Relaxed point defects in Zr4SiN2 (Cmcm)

Each is one defect in a periodic cell, named by the atoms that it adds and removes. Nearby atoms may have rearranged, and its site needn't be the most stable one. Unless it was free, the lattice is the bulk crystal's, which may come from another functional.

One interstitial N atom (N21Si10Zr40), relaxed in r2SCAN with the lattice free:
71
Lattice="8.5567 -5.5096 0 17.1135 0 0 0 0 11.4376" pbc="T T T"
Zr 3.425 -0.02 0.017
Zr 6.851 -0.012 0.015
Zr 13.688 -0.012 0.015
Zr 17.114 -0.02 0.017
N 5.149 -1.485 0.723
N 8.555 -1.482 0.713
N 11.984 -1.482 0.713
N 15.39 -1.485 0.723
N 18.826 -1.493 0.732
Zr 6.868 -2.962 1.245
Zr 13.671 -2.962 1.245
Zr 10.27 -2.943 1.238
Zr 17.099 -2.956 1.252
Zr 20.554 -2.956 1.252
Si 8.568 -4.343 2.867
Si 11.971 -4.343 2.867
Si 15.396 -4.344 2.867
Si 18.826 -4.333 2.867
Si 22.257 -4.344 2.867
Zr 1.713 -0.847 2.867
Zr 5.139 -0.831 2.867
Zr 8.56 -0.827 2.867
Zr 11.98 -0.827 2.867
Zr 15.4 -0.831 2.867
Zr 6.868 -2.962 4.49
Zr 13.671 -2.962 4.49
Zr 17.099 -2.956 4.483
Zr 20.554 -2.956 4.483
Zr 10.27 -2.943 4.497
N 5.149 -1.485 5.012
N 8.555 -1.482 5.022
N 11.984 -1.482 5.022
N 15.39 -1.485 5.012
N 18.826 -1.493 5.003
Zr 3.425 -0.02 5.717
Zr 6.851 -0.012 5.72
Zr 13.688 -0.012 5.72
Zr 17.114 -0.02 5.717
Zr 18.826 -5.498 5.752
N 10.27 -4.143 6.367
N 6.888 -4.031 6.442
N 13.651 -4.031 6.442
N 17.097 -4.029 6.423
N 20.556 -4.029 6.423
Zr 5.183 -2.563 6.956
Zr 8.635 -2.568 7.008
Zr 11.904 -2.568 7.008
Zr 15.356 -2.563 6.956
Zr 18.826 -2.568 6.954
Zr 10.27 -4.79 8.586
Zr 13.681 -4.711 8.586
Zr 23.972 -4.711 8.586
Zr 17.05 -4.602 8.586
Zr 20.603 -4.602 8.586
N 10.27 -2.627 8.586
Si 3.455 -1.261 8.586
Si 17.084 -1.261 8.586
Si 6.885 -1.18 8.586
Si 13.654 -1.18 8.586
Si 10.27 -0.876 8.586
Zr 5.183 -2.563 10.216
Zr 8.635 -2.568 10.164
Zr 11.904 -2.568 10.164
Zr 15.356 -2.563 10.216
Zr 18.826 -2.568 10.219
N 6.888 -4.031 10.73
N 13.651 -4.031 10.73
N 17.097 -4.029 10.75
N 20.556 -4.029 10.75
N 10.27 -4.143 10.806
Zr 18.826 -5.498 11.42
